Relaxed surfaces of Ca2Pt7InP3 (I-4m2)

Miller indices refer to the conventional cell with roughly a = 4.1 Å, c = 27.4 Å. A slab's termination, or an adsorbate's site, needn't be the most stable one. Unless it was free, the lattice is the bulk crystal's, which may come from another functional.

A (116) slab (8 Ca, 4 In, 12 P and 28 Pt atoms), relaxed in RPBE:
52
Lattice="5.8097 0 0 0 16.3156 0 0 0 23.6445" pbc="T T F"
Pt 5.539 8.705 7.461
P 0.057 2.763 7.694
P 4.481 6.698 7.885
Ca 2.802 9.611 7.924
Ca 2.938 3.852 8.113
In 0.011 14.824 8.074
Pt 1.472 1.031 8.301
Pt 4.399 1.087 8.345
Pt 1.535 12.478 8.393
Pt 4.292 12.465 8.38
Pt 2.932 14.884 8.398
Pt 0.033 4.907 8.523
P 5.809 10.687 8.546
Pt 2.915 6.833 9.65
P 2.905 1.361 10.164
P 1.447 5.08 10.424
Ca 0.012 7.764 10.357
Pt 1.429 10.608 10.537
Pt 4.359 10.63 10.54
In 2.904 13.274 10.721
Pt 4.374 15.822 10.722
Pt 1.439 15.862 10.744
Ca 0.009 2.39 10.78
Pt 0.004 13.299 10.753
P 2.9 8.756 10.99
Pt 2.913 3.389 11.309
Pt 0.008 5.169 12.336
P 5.805 16.117 12.654
Ca 2.914 6.168 12.865
Pt 4.344 9.011 12.901
Pt 1.469 9.051 12.923
Pt 2.908 11.575 12.891
In 5.809 11.599 12.923
Pt 1.454 14.243 13.105
Pt 4.334 14.265 13.107
P 4.352 3.478 13.22
Ca 2.917 0.793 13.287
P 0 7.197 13.481
Pt 0.01 1.725 13.994
Pt 2.937 3.651 15.122
P 2.904 14.186 15.098
Pt 0.027 9.989 15.246
Pt 1.494 7.47 15.3
Pt 4.377 7.527 15.343
Pt 1.387 12.408 15.264
Pt 4.44 12.396 15.252
Ca 0.033 4.706 15.531
In 2.916 10.049 15.571
Ca 5.707 15.262 15.72
P 1.576 1.86 15.759
P 2.962 5.794 15.95
Pt 2.634 16.169 16.184

A (116) slab with H added as an adsorbate (16 Ca, 1 H, 8 In, 24 P and 56 Pt atoms), relaxed in RPBE with the first 52 atoms held:
105
Lattice="11.6194 0 0 0 16.3156 0 0 0 23.6445" pbc="T T F"
Pt 5.539 8.705 6.211
Pt 11.349 8.705 6.211
P 0.057 2.763 6.444
P 5.867 2.763 6.444
P 4.481 6.698 6.635
P 10.29 6.698 6.635
Ca 2.802 9.611 6.674
Ca 8.612 9.611 6.674
In 0.011 14.824 6.824
In 5.821 14.824 6.824
Ca 2.938 3.852 6.863
Ca 8.748 3.852 6.863
Pt 1.472 1.031 7.051
Pt 7.282 1.031 7.051
Pt 4.399 1.087 7.095
Pt 10.209 1.087 7.095
Pt 1.535 12.478 7.143
Pt 4.292 12.465 7.13
Pt 7.345 12.478 7.143
Pt 10.101 12.465 7.13
Pt 2.932 14.884 7.148
Pt 8.742 14.884 7.148
Pt 0.033 4.907 7.273
Pt 5.842 4.907 7.273
P -0.001 10.687 7.296
P 5.809 10.687 7.296
Pt 2.915 6.833 8.4
Pt 8.725 6.833 8.4
P 2.905 1.361 8.914
P 8.715 1.361 8.914
Ca 0.012 7.764 9.107
Ca 5.822 7.764 9.107
P 1.447 5.08 9.174
P 7.257 5.08 9.174
Pt 1.429 10.608 9.287
Pt 4.359 10.63 9.29
Pt 7.239 10.608 9.287
Pt 10.169 10.63 9.29
Ca 0.009 2.39 9.53
Ca 5.819 2.39 9.53
Pt 0.004 13.299 9.503
In 2.904 13.274 9.471
Pt 5.813 13.299 9.503
In 8.714 13.274 9.471
Pt 4.374 15.822 9.472
Pt 10.184 15.822 9.472
Pt 1.439 15.862 9.494
Pt 7.249 15.862 9.494
P 2.9 8.756 9.74
P 8.71 8.756 9.74
Pt 2.913 3.389 10.059
Pt 8.723 3.389 10.059
Pt 0.009 5.166 11.083
Pt 5.815 5.168 11.083
P 5.806 16.124 11.4
P 11.616 16.119 11.4
Ca 2.912 6.167 11.615
Ca 8.723 6.166 11.613
Pt 4.343 9.009 11.646
Pt 2.896 11.578 11.645
Pt 8.729 11.578 11.645
Pt 10.159 9.02 11.658
Pt 1.464 9.059 11.682
Pt 7.276 9.052 11.669
In 0.001 11.6 11.689
In 5.806 11.603 11.674
Pt 7.262 14.245 11.849
Pt 1.451 14.229 11.853
Pt 4.337 14.268 11.852
Pt 10.147 14.252 11.856
Ca 2.913 0.797 12.035
Ca 8.726 0.798 12.034
P 4.35 3.479 11.968
P 10.159 3.481 11.97
P 0 7.192 12.227
P 5.806 7.192 12.229
Pt 0.009 1.731 12.739
Pt 5.816 1.729 12.742
P 2.922 14.205 13.836
P 8.696 14.204 13.836
Pt 2.932 3.652 13.868
Pt 8.749 3.651 13.873
Pt 7.302 7.461 14.047
Pt 5.832 9.987 13.992
Pt 4.443 12.4 14.009
Pt 7.193 12.411 14.016
Pt 10.216 12.411 14.035
Pt 1.486 7.474 14.056
Pt 4.378 7.518 14.096
Pt 10.187 7.523 14.093
Pt 0.029 9.976 14.059
Pt 1.413 12.431 14.053
Ca 0.031 4.702 14.283
Ca 5.84 4.699 14.283
In 2.944 10.036 14.285
In 8.691 10.029 14.281
Ca 11.51 15.311 14.449
P 1.568 1.863 14.511
P 7.377 1.868 14.511
Ca 5.709 15.27 14.467
P 2.953 5.793 14.697
P 8.773 5.793 14.706
Pt 2.637 16.178 14.93
Pt 8.444 16.182 14.93
H 11.613 11.572 15.014

A (116) slab with H added as an adsorbate (16 Ca, 1 H, 8 In, 24 P and 56 Pt atoms), relaxed in RPBE with the first 52 atoms held:
105
Lattice="11.6194 0 0 0 16.3156 0 0 0 23.6445" pbc="T T F"
Pt 5.539 8.705 6.211
Pt 11.349 8.705 6.211
P 0.057 2.763 6.444
P 5.867 2.763 6.444
P 4.481 6.698 6.635
P 10.29 6.698 6.635
Ca 2.802 9.611 6.674
Ca 8.612 9.611 6.674
In 0.011 14.824 6.824
In 5.821 14.824 6.824
Ca 2.938 3.852 6.863
Ca 8.748 3.852 6.863
Pt 1.472 1.031 7.051
Pt 7.282 1.031 7.051
Pt 4.399 1.087 7.095
Pt 10.209 1.087 7.095
Pt 1.535 12.478 7.143
Pt 4.292 12.465 7.13
Pt 7.345 12.478 7.143
Pt 10.101 12.465 7.13
Pt 2.932 14.884 7.148
Pt 8.742 14.884 7.148
Pt 0.033 4.907 7.273
Pt 5.842 4.907 7.273
P -0.001 10.687 7.296
P 5.809 10.687 7.296
Pt 2.915 6.833 8.4
Pt 8.725 6.833 8.4
P 2.905 1.361 8.914
P 8.715 1.361 8.914
Ca 0.012 7.764 9.107
Ca 5.822 7.764 9.107
P 1.447 5.08 9.174
P 7.257 5.08 9.174
Pt 1.429 10.608 9.287
Pt 4.359 10.63 9.29
Pt 7.239 10.608 9.287
Pt 10.169 10.63 9.29
Ca 0.009 2.39 9.53
Ca 5.819 2.39 9.53
Pt 0.004 13.299 9.503
In 2.904 13.274 9.471
Pt 5.813 13.299 9.503
In 8.714 13.274 9.471
Pt 4.374 15.822 9.472
Pt 10.184 15.822 9.472
Pt 1.439 15.862 9.494
Pt 7.249 15.862 9.494
P 2.9 8.756 9.74
P 8.71 8.756 9.74
Pt 2.913 3.389 10.059
Pt 8.723 3.389 10.059
Pt 0.006 5.169 11.084
Pt 5.819 5.161 11.083
P 5.807 16.114 11.403
P 11.615 16.123 11.399
Ca 2.912 6.165 11.613
Ca 8.724 6.166 11.614
Pt 10.157 9.014 11.647
Pt 4.349 9.011 11.65
Pt 7.278 9.046 11.669
Pt 1.467 9.056 11.671
Pt 2.94 11.581 11.664
In 5.812 11.614 11.689
Pt 8.69 11.579 11.658
In 11.615 11.599 11.671
Pt 1.452 14.247 11.849
Pt 7.268 14.223 11.85
Pt 4.332 14.25 11.851
Pt 10.148 14.269 11.854
Ca 2.916 0.796 12.035
Ca 8.721 0.795 12.037
P 4.348 3.476 11.97
P 10.162 3.478 11.968
P 5.81 7.184 12.227
P 11.616 7.195 12.23
Pt 0.007 1.726 12.741
Pt 5.816 1.726 12.744
P 2.893 14.202 13.835
P 8.723 14.203 13.837
Pt 2.932 3.649 13.868
Pt 8.745 3.645 13.869
Pt 1.491 7.467 14.049
Pt 7.302 7.457 14.049
Pt 5.844 9.949 13.968
Pt 0.024 9.992 13.999
Pt 1.381 12.413 14.009
Pt 10.245 12.397 14.003
Pt 4.372 7.514 14.087
Pt 10.186 7.521 14.097
Pt 4.404 12.376 14.055
Pt 7.234 12.388 14.073
Ca 0.03 4.7 14.284
Ca 5.839 4.696 14.283
In 2.889 10.027 14.3
In 8.749 10.026 14.31
Ca 5.704 15.293 14.445
P 1.564 1.865 14.512
P 7.375 1.86 14.513
Ca 11.518 15.262 14.47
P 2.956 5.788 14.704
P 8.773 5.785 14.702
Pt 2.636 16.181 14.928
Pt 8.447 16.178 14.932
H 5.793 12.564 15.138

A (116) slab with O added as an adsorbate (16 Ca, 8 In, 1 O, 24 P and 56 Pt atoms), relaxed in RPBE with the first 52 atoms held:
105
Lattice="11.6194 0 0 0 16.3156 0 0 0 23.6445" pbc="T T F"
Pt 5.539 8.705 6.211
Pt 11.349 8.705 6.211
P 0.057 2.763 6.444
P 5.867 2.763 6.444
P 4.481 6.698 6.635
P 10.29 6.698 6.635
Ca 2.802 9.611 6.674
Ca 8.612 9.611 6.674
In 0.011 14.824 6.824
In 5.821 14.824 6.824
Ca 2.938 3.852 6.863
Ca 8.748 3.852 6.863
Pt 1.472 1.031 7.051
Pt 7.282 1.031 7.051
Pt 4.399 1.087 7.095
Pt 10.209 1.087 7.095
Pt 1.535 12.478 7.143
Pt 4.292 12.465 7.13
Pt 7.345 12.478 7.143
Pt 10.101 12.465 7.13
Pt 2.932 14.884 7.148
Pt 8.742 14.884 7.148
Pt 0.033 4.907 7.273
Pt 5.842 4.907 7.273
P -0.001 10.687 7.296
P 5.809 10.687 7.296
Pt 2.915 6.833 8.4
Pt 8.725 6.833 8.4
P 2.905 1.361 8.914
P 8.715 1.361 8.914
Ca 0.012 7.764 9.107
Ca 5.822 7.764 9.107
P 1.447 5.08 9.174
P 7.257 5.08 9.174
Pt 1.429 10.608 9.287
Pt 4.359 10.63 9.29
Pt 7.239 10.608 9.287
Pt 10.169 10.63 9.29
Ca 0.009 2.39 9.53
Ca 5.819 2.39 9.53
Pt 0.004 13.299 9.503
In 2.904 13.274 9.471
Pt 5.813 13.299 9.503
In 8.714 13.274 9.471
Pt 4.374 15.822 9.472
Pt 10.184 15.822 9.472
Pt 1.439 15.862 9.494
Pt 7.249 15.862 9.494
P 2.9 8.756 9.74
P 8.71 8.756 9.74
Pt 2.913 3.389 10.059
Pt 8.723 3.389 10.059
Pt 5.837 5.177 11.084
Pt 11.612 5.201 11.076
P 5.803 16.116 11.404
P 11.616 16.113 11.415
Ca 2.899 6.173 11.614
Ca 8.714 6.184 11.62
Pt 2.906 11.578 11.649
Pt 8.712 11.575 11.643
Pt 1.455 9.05 11.673
Pt 4.328 9.015 11.655
Pt 10.144 9.016 11.66
Pt 7.268 9.056 11.671
In 5.802 11.602 11.673
In 11.615 11.605 11.673
P 4.386 3.467 11.922
Pt 1.46 14.247 11.853
Pt 7.262 14.249 11.854
Pt 4.331 14.271 11.864
Pt 10.141 14.265 11.856
Ca 2.904 0.794 12.022
Ca 8.738 0.808 12.034
P 10.172 3.522 11.992
P 5.792 7.203 12.229
P 11.601 7.193 12.255
Pt 0.067 1.768 12.661
Pt 5.806 1.715 12.759
Pt 2.98 3.708 13.79
Pt 8.704 3.665 13.844
P 8.704 14.189 13.847
P 2.892 14.228 13.872
Pt 0.014 10.003 13.989
Pt 5.806 9.996 13.995
Pt 1.383 12.427 14.012
Pt 4.416 12.41 14.003
Pt 7.174 12.414 14.01
Pt 10.237 12.401 14.003
Pt 1.459 7.474 14.065
Pt 4.33 7.523 14.092
Pt 7.265 7.486 14.054
Pt 10.156 7.54 14.106
Ca 5.823 4.714 14.299
In 2.892 10.052 14.325
In 8.704 10.058 14.323
P 7.387 1.858 14.513
Ca 11.524 15.242 14.473
Ca 5.704 15.267 14.479
P 1.497 2.026 14.606
Ca 11.592 4.604 14.6
P 2.912 5.796 14.724
P 8.729 5.808 14.686
Pt 2.608 0.006 14.834
Pt 8.452 16.172 14.932
O 0.555 2.663 15.705

A (116) slab (6 Ca, 3 In, 9 P and 21 Pt atoms), relaxed in r2SCAN:
39
Lattice="5.7203 0 0 0 16.1045 0 0 0 21.0972" pbc="T T F"
Pt 5.472 8.515 7.502
P 0.048 2.74 7.766
P 4.376 6.542 7.915
Ca 2.771 9.445 7.883
In 0.017 14.645 8.056
Ca 2.887 3.811 8.204
Pt 4.242 12.296 8.249
Pt 1.457 1.022 8.324
Pt 1.519 12.309 8.266
Pt 2.895 14.693 8.335
Pt 4.327 1.065 8.383
P 0.014 10.53 8.446
Pt 0.027 4.826 8.659
Pt 2.856 6.715 9.692
P 2.855 1.321 10.2
Ca 0.011 7.667 10.309
Pt 1.387 10.497 10.436
Pt 4.303 10.535 10.418
P 1.421 5.005 10.549
Pt 0.015 13.057 10.549
In 2.873 13.057 10.549
Pt 1.387 15.617 10.661
Pt 4.303 15.578 10.679
Ca 0.011 2.342 10.788
P 2.855 8.689 10.897
Pt 2.856 3.294 11.406
Pt 0.027 5.183 12.438
Pt 4.327 8.944 12.715
P 0.014 15.584 12.651
Pt 1.457 8.987 12.773
Pt 2.895 11.42 12.762
Pt 1.519 13.805 12.831
Pt 4.242 13.818 12.849
Ca 2.887 6.198 12.893
In 0.017 11.469 13.042
Ca 2.771 0.564 13.214
P 4.376 3.467 13.183
P 0.048 7.269 13.331
Pt 5.472 1.494 13.596

A (116) slab with H added as an adsorbate (6 Ca, 1 H, 3 In, 9 P and 21 Pt atoms), relaxed in r2SCAN with the first 24 atoms held:
40
Lattice="5.7203 0 0 0 16.1045 0 0 0 21.0972" pbc="T T F"
Pt 5.472 8.515 6.252
P 0.048 2.74 6.516
Ca 2.771 9.445 6.633
P 4.376 6.542 6.665
In 0.017 14.645 6.806
Ca 2.887 3.811 6.954
Pt 1.519 12.309 7.016
Pt 4.242 12.296 6.999
Pt 1.457 1.022 7.074
Pt 4.327 1.065 7.133
Pt 2.895 14.693 7.085
P 0.014 10.53 7.196
Pt 0.027 4.826 7.409
Pt 2.856 6.715 8.442
P 2.855 1.321 8.95
Ca 0.011 7.667 9.059
Pt 1.387 10.497 9.186
Pt 4.303 10.535 9.168
P 1.421 5.005 9.299
Pt 0.015 13.057 9.299
In 2.873 13.057 9.299
Pt 1.387 15.617 9.411
Pt 4.303 15.578 9.429
Ca 0.011 2.342 9.538
P 2.852 8.678 9.644
Pt 2.853 3.295 10.151
Pt 0.014 5.177 11.181
P 0.015 15.615 11.392
Pt 4.318 8.928 11.467
Pt 1.455 8.966 11.527
Pt 2.895 11.389 11.484
Ca 2.875 6.187 11.649
Pt 1.48 13.777 11.61
Pt 4.275 13.791 11.623
In 0.016 11.421 11.782
Ca 2.767 0.586 11.947
P 4.356 3.475 11.94
P 0.037 7.254 12.082
Pt 5.468 1.517 12.343
H 2.859 14.039 12.682

A (116) slab with H added as an adsorbate (6 Ca, 1 H, 3 In, 9 P and 21 Pt atoms), relaxed in r2SCAN with the first 24 atoms held:
40
Lattice="5.7203 0 0 0 16.1045 0 0 0 21.0972" pbc="T T F"
Pt 5.472 8.515 6.252
P 0.048 2.74 6.516
Ca 2.771 9.445 6.633
P 4.376 6.542 6.665
In 0.017 14.645 6.806
Ca 2.887 3.811 6.954
Pt 1.519 12.309 7.016
Pt 4.242 12.296 6.999
Pt 1.457 1.022 7.074
Pt 4.327 1.065 7.133
Pt 2.895 14.693 7.085
P 0.014 10.53 7.196
Pt 0.027 4.826 7.409
Pt 2.856 6.715 8.442
P 2.855 1.321 8.95
Ca 0.011 7.667 9.059
Pt 1.387 10.497 9.186
Pt 4.303 10.535 9.168
P 1.421 5.005 9.299
Pt 0.015 13.057 9.299
In 2.873 13.057 9.299
Pt 1.387 15.617 9.411
Pt 4.303 15.578 9.429
Ca 0.011 2.342 9.538
P 2.851 8.682 9.637
Pt 2.854 3.296 10.151
Pt 0.017 5.19 11.182
P 0.014 15.614 11.389
Pt 4.311 8.941 11.466
Pt 1.457 8.978 11.526
Ca 2.877 6.19 11.643
Pt 2.892 11.409 11.557
Pt 1.494 13.82 11.613
Pt 4.261 13.833 11.625
In 0.014 11.435 11.734
P 4.367 3.479 11.935
Ca 2.768 0.609 11.951
P 0.034 7.271 12.076
Pt 5.473 1.516 12.346
H 2.855 12.984 12.573

A (116) slab with H added as an adsorbate (6 Ca, 1 H, 3 In, 9 P and 21 Pt atoms), relaxed in r2SCAN with the first 24 atoms held:
40
Lattice="5.7203 0 0 0 16.1045 0 0 0 21.0972" pbc="T T F"
Pt 5.472 8.515 6.252
P 0.048 2.74 6.516
Ca 2.771 9.445 6.633
P 4.376 6.542 6.665
In 0.017 14.645 6.806
Ca 2.887 3.811 6.954
Pt 1.519 12.309 7.016
Pt 4.242 12.296 6.999
Pt 1.457 1.022 7.074
Pt 4.327 1.065 7.133
Pt 2.895 14.693 7.085
P 0.014 10.53 7.196
Pt 0.027 4.826 7.409
Pt 2.856 6.715 8.442
P 2.855 1.321 8.95
Ca 0.011 7.667 9.059
Pt 1.387 10.497 9.186
Pt 4.303 10.535 9.168
P 1.421 5.005 9.299
Pt 0.015 13.057 9.299
In 2.873 13.057 9.299
Pt 1.387 15.617 9.411
Pt 4.303 15.578 9.429
Ca 0.011 2.342 9.538
P 2.848 8.69 9.644
Pt 2.83 3.291 10.191
Pt 0.072 5.205 11.2
P 0.012 15.574 11.413
Pt 4.327 8.948 11.46
Pt 1.442 8.988 11.525
Pt 2.897 11.417 11.513
Ca 2.896 6.23 11.607
Pt 1.518 13.796 11.568
Pt 4.241 13.809 11.599
In 0.018 11.46 11.801
Ca 2.77 0.518 11.963
P 4.34 3.519 12.021
P 0.036 7.278 12.104
Pt 5.468 1.519 12.283
H 3.646 3.965 13.196

A (116) slab with CH3 added as an adsorbate (1 C, 6 Ca, 3 H, 3 In, 9 P and 21 Pt atoms), relaxed in r2SCAN with the first 24 atoms held:
43
Lattice="5.7203 0 0 0 16.1045 0 0 0 21.0972" pbc="T T F"
Pt 5.472 8.515 6.252
P 0.048 2.74 6.516
Ca 2.771 9.445 6.633
P 4.376 6.542 6.665
In 0.017 14.645 6.806
Ca 2.887 3.811 6.954
Pt 1.519 12.309 7.016
Pt 4.242 12.296 6.999
Pt 1.457 1.022 7.074
Pt 4.327 1.065 7.133
Pt 2.895 14.693 7.085
P 0.014 10.53 7.196
Pt 0.027 4.826 7.409
Pt 2.856 6.715 8.442
P 2.855 1.321 8.95
Ca 0.011 7.667 9.059
Pt 1.387 10.497 9.186
Pt 4.303 10.535 9.168
P 1.421 5.005 9.299
Pt 0.015 13.057 9.299
In 2.873 13.057 9.299
Pt 1.387 15.617 9.411
Pt 4.303 15.578 9.429
Ca 0.011 2.342 9.538
P 2.865 8.705 9.649
Pt 2.847 3.283 10.159
Pt 5.719 5.179 11.194
P 0.004 15.575 11.406
Ca 2.899 6.195 11.531
Pt 4.363 8.914 11.489
Pt 1.444 8.954 11.525
Pt 2.878 11.403 11.494
Pt 1.508 13.79 11.583
Pt 4.239 13.795 11.596
In 0.01 11.436 11.771
P 4.364 3.482 11.937
Ca 2.758 0.557 11.955
P 0.069 7.241 12.243
Pt 5.452 1.498 12.338
C 0.155 6.934 14.072
H 1.041 6.348 14.319
H 5.006 6.364 14.406
H 0.195 7.887 14.597

A (116) slab with CH3 added as an adsorbate (1 C, 6 Ca, 3 H, 3 In, 9 P and 21 Pt atoms), relaxed in r2SCAN with the first 24 atoms held:
43
Lattice="5.7203 0 0 0 16.1045 0 0 0 21.0972" pbc="T T F"
Pt 5.472 8.515 6.252
P 0.048 2.74 6.516
Ca 2.771 9.445 6.633
P 4.376 6.542 6.665
In 0.017 14.645 6.806
Ca 2.887 3.811 6.954
Pt 1.519 12.309 7.016
Pt 4.242 12.296 6.999
Pt 1.457 1.022 7.074
Pt 4.327 1.065 7.133
Pt 2.895 14.693 7.085
P 0.014 10.53 7.196
Pt 0.027 4.826 7.409
Pt 2.856 6.715 8.442
P 2.855 1.321 8.95
Ca 0.011 7.667 9.059
Pt 1.387 10.497 9.186
Pt 4.303 10.535 9.168
P 1.421 5.005 9.299
Pt 0.015 13.057 9.299
In 2.873 13.057 9.299
Pt 1.387 15.617 9.411
Pt 4.303 15.578 9.429
Ca 0.011 2.342 9.538
P 2.848 8.693 9.642
Pt 2.839 3.288 10.209
Pt 0.052 5.191 11.204
P 0.015 15.573 11.416
Pt 4.329 8.947 11.459
Pt 1.441 8.982 11.523
Pt 2.898 11.414 11.514
Ca 2.899 6.243 11.564
Pt 1.518 13.792 11.569
Pt 4.242 13.807 11.6
In 0.02 11.457 11.801
Ca 2.78 0.503 11.946
P 4.317 3.528 12.062
P 0.033 7.269 12.104
Pt 5.478 1.536 12.263
H 2.634 4.735 13.538
C 3.443 4.001 13.655
H 2.953 3.128 14.088
H 4.17 4.385 14.369

A (116) slab (6 Ca, 3 In, 9 P and 21 Pt atoms), relaxed in HSE06+D4 with the first 24 atoms held:
39
Lattice="5.7203 0 0 0 16.1045 0 0 0 21.0972" pbc="T T F"
Pt 5.472 8.515 6.252
P 0.048 2.74 6.516
Ca 2.771 9.445 6.633
P 4.376 6.542 6.665
In 0.017 14.645 6.806
Ca 2.887 3.811 6.954
Pt 1.519 12.309 7.016
Pt 4.242 12.296 6.999
Pt 1.457 1.022 7.074
Pt 4.327 1.065 7.133
Pt 2.895 14.693 7.085
P 0.014 10.53 7.196
Pt 0.027 4.826 7.409
Pt 2.856 6.715 8.442
P 2.855 1.321 8.95
Ca 0.011 7.667 9.059
Pt 1.387 10.497 9.186
Pt 4.303 10.535 9.168
P 1.421 5.005 9.299
Pt 0.015 13.057 9.299
In 2.873 13.057 9.299
Pt 1.387 15.617 9.411
Pt 4.303 15.578 9.429
Ca 0.011 2.342 9.538
P 2.854 8.691 9.62
Pt 2.844 3.288 10.128
Pt 5.718 5.162 11.159
Pt 4.328 8.924 11.419
P 0.02 15.575 11.37
Pt 1.448 8.967 11.478
Pt 2.894 11.412 11.475
Ca 2.876 6.182 11.605
Pt 1.517 13.8 11.553
Pt 4.258 13.807 11.569
In 0.019 11.456 11.711
Ca 2.796 0.534 11.93
P 4.368 3.442 11.887
P 0.044 7.251 12.018
Pt 5.46 1.477 12.334

A (116) slab with H added as an adsorbate (6 Ca, 1 H, 3 In, 9 P and 21 Pt atoms), relaxed in HSE06+D4 with the first 24 atoms held:
40
Lattice="5.7203 0 0 0 16.1045 0 0 0 21.0972" pbc="T T F"
Pt 5.472 8.515 6.252
P 0.048 2.74 6.516
Ca 2.771 9.445 6.633
P 4.376 6.542 6.665
In 0.017 14.645 6.806
Ca 2.887 3.811 6.954
Pt 1.519 12.309 7.016
Pt 4.242 12.296 6.999
Pt 1.457 1.022 7.074
Pt 4.327 1.065 7.133
Pt 2.895 14.693 7.085
P 0.014 10.53 7.196
Pt 0.027 4.826 7.409
Pt 2.856 6.715 8.442
P 2.855 1.321 8.95
Ca 0.011 7.667 9.059
Pt 1.387 10.497 9.186
Pt 4.303 10.535 9.168
P 1.421 5.005 9.299
Pt 0.015 13.057 9.299
In 2.873 13.057 9.299
Pt 1.387 15.617 9.411
Pt 4.303 15.578 9.429
Ca 0.011 2.342 9.538
P 2.851 8.685 9.616
Pt 2.841 3.287 10.126
Pt 5.702 5.157 11.154
Pt 4.317 8.91 11.421
P 0.021 15.603 11.364
Pt 1.443 8.952 11.483
Pt 2.89 11.383 11.451
Ca 2.862 6.17 11.605
Pt 1.487 13.774 11.578
Pt 4.28 13.783 11.589
In 0.014 11.422 11.699
Ca 2.803 0.53 11.922
P 4.354 3.445 11.891
P 0.031 7.239 12.01
Pt 5.457 1.496 12.336
H 2.86 13.99 12.656

A (116) slab with H added as an adsorbate (6 Ca, 1 H, 3 In, 9 P and 21 Pt atoms), relaxed in HSE06+D4 with the first 24 atoms held:
40
Lattice="5.7203 0 0 0 16.1045 0 0 0 21.0972" pbc="T T F"
Pt 5.472 8.515 6.252
P 0.048 2.74 6.516
Ca 2.771 9.445 6.633
P 4.376 6.542 6.665
In 0.017 14.645 6.806
Ca 2.887 3.811 6.954
Pt 1.519 12.309 7.016
Pt 4.242 12.296 6.999
Pt 1.457 1.022 7.074
Pt 4.327 1.065 7.133
Pt 2.895 14.693 7.085
P 0.014 10.53 7.196
Pt 0.027 4.826 7.409
Pt 2.856 6.715 8.442
P 2.855 1.321 8.95
Ca 0.011 7.667 9.059
Pt 1.387 10.497 9.186
Pt 4.303 10.535 9.168
P 1.421 5.005 9.299
Pt 0.015 13.057 9.299
In 2.873 13.057 9.299
Pt 1.387 15.617 9.411
Pt 4.303 15.578 9.429
Ca 0.011 2.342 9.538
P 2.849 8.686 9.612
Pt 2.844 3.29 10.127
Pt 5.707 5.173 11.154
Pt 4.313 8.929 11.422
P 0.019 15.604 11.356
Pt 1.441 8.962 11.483
Pt 2.891 11.41 11.515
Ca 2.863 6.177 11.602
Pt 1.494 13.815 11.593
Pt 4.27 13.826 11.6
In 0.014 11.437 11.663
Ca 2.79 0.566 11.925
P 4.364 3.453 11.891
P 0.023 7.256 12.013
Pt 5.467 1.498 12.33
H 2.854 12.959 12.528

A (116) slab with CH3 added as an adsorbate (1 C, 6 Ca, 3 H, 3 In, 9 P and 21 Pt atoms), relaxed in HSE06+D4 with the first 24 atoms held:
43
Lattice="5.7203 0 0 0 16.1045 0 0 0 21.0972" pbc="T T F"
Pt 5.472 8.515 6.252
P 0.048 2.74 6.516
Ca 2.771 9.445 6.633
P 4.376 6.542 6.665
In 0.017 14.645 6.806
Ca 2.887 3.811 6.954
Pt 1.519 12.309 7.016
Pt 4.242 12.296 6.999
Pt 1.457 1.022 7.074
Pt 4.327 1.065 7.133
Pt 2.895 14.693 7.085
P 0.014 10.53 7.196
Pt 0.027 4.826 7.409
Pt 2.856 6.715 8.442
P 2.855 1.321 8.95
Ca 0.011 7.667 9.059
Pt 1.387 10.497 9.186
Pt 4.303 10.535 9.168
P 1.421 5.005 9.299
Pt 0.015 13.057 9.299
In 2.873 13.057 9.299
Pt 1.387 15.617 9.411
Pt 4.303 15.578 9.429
Ca 0.011 2.342 9.538
P 2.865 8.709 9.618
Pt 2.831 3.279 10.131
Pt 5.695 5.151 11.158
Pt 4.371 8.89 11.434
P 0.01 15.567 11.377
Ca 2.892 6.176 11.5
Pt 1.438 8.931 11.473
Pt 2.878 11.396 11.451
Pt 1.504 13.786 11.558
Pt 4.255 13.788 11.569
In 0.01 11.428 11.691
Ca 2.784 0.528 11.925
P 4.351 3.458 11.896
P 0.071 7.217 12.182
Pt 5.443 1.482 12.324
C 0.143 6.912 14.006
H 1.02 6.314 14.261
H 4.984 6.354 14.33
H 0.193 7.865 14.53
